Relaxed point defects in Ba2CeYTi2N6 (P-1)

Each is one defect in a periodic cell, named by the atoms that it adds and removes. Nearby atoms may have rearranged, and its site needn't be the most stable one. Unless it was free, the lattice is the bulk crystal's, which may come from another functional.

One N vacancy (Ba12Ce6N35Ti12Y6, net moment 6.6 μB), relaxed in r2SCAN:
71
Lattice="-8.575 -0.0016 5.4806 2.4189 -12.1793 -5.557 -3.6723 24.4321 22.0755" pbc="T T T"
N 1.056 -9.334 -3.312
Ti 0.335 -4.174 -1.263
N -3.746 -10.731 -0.664
Ba -3.342 -7.849 -0.413
N 0.215 -3.502 0.527
N -1.51 -6.49 1.267
Ti -0.778 -2.084 1.447
N -4.871 -7.436 2.051
Y -5.768 -5.153 2.208
Ba -3.935 -1.797 3.085
N -1.088 -2.824 3.213
N -3.734 -4.721 3.365
N -2.718 0.541 3.982
Ti -1.659 2.092 4.01
Ce -6.999 -0.9 4.929
Ce -0.904 -0.877 4.948
N -0.043 1.509 4.891
N -2.678 3.486 4.9
Ce -4.008 0.914 6.006
N -4.873 -1.451 6.055
Ti -2.823 4.213 6.719
N -8.277 -0.547 6.952
N -1.167 4.773 7.546
N -3.787 2.845 7.725
Y -2.132 6.981 7.848
Ba -7.065 1.8 7.868
Ba -0.959 1.842 7.855
Y -5.196 5.225 8.679
N -5.192 0.551 9.46
Ti -4.123 2.097 9.488
N -3.415 6.516 9.71
Ti -4.503 8.011 9.771
N -5.149 3.479 10.391
Ba -8.203 4.364 10.589
Ba -2.083 4.368 10.586
Ba -7.703 7.888 11.36
Ba -1.591 7.88 11.397
N -4.659 8.755 11.578
Ti -5.297 4.219 12.194
N -6.381 5.723 12.259
Ti -5.676 10.13 12.493
N -4.61 11.678 12.522
Y -4.626 7.022 13.295
Y -7.657 5.244 14.124
Ba -8.84 10.402 14.126
Ba -2.721 10.466 14.107
N -5.976 9.368 14.25
N -8.623 7.467 14.406
Ti -6.976 8.026 15.24
N -4.938 13.68 15.938
Ce -5.794 11.31 15.987
N -7.116 8.784 17.045
Ce -2.79 13.141 17.046
N -9.751 10.757 17.129
Ce -8.897 13.115 17.052
Ti -8.133 10.144 17.987
N -7.073 11.689 18.025
N -2.683 17.965 17.953
N -6.065 16.95 18.593
N -8.709 15.072 18.767
Ba -5.858 14.016 18.901
Y -4.082 17.376 19.662
N -4.916 19.626 19.961
N -10.089 12.779 20.495
Ti -9.024 14.326 20.537
N -8.302 18.714 20.717
N -10.021 15.728 21.452
Ba -6.466 20.083 22.398
N -6.057 22.961 22.652
Ti -10.183 16.454 23.281
N -10.774 21.447 25.297
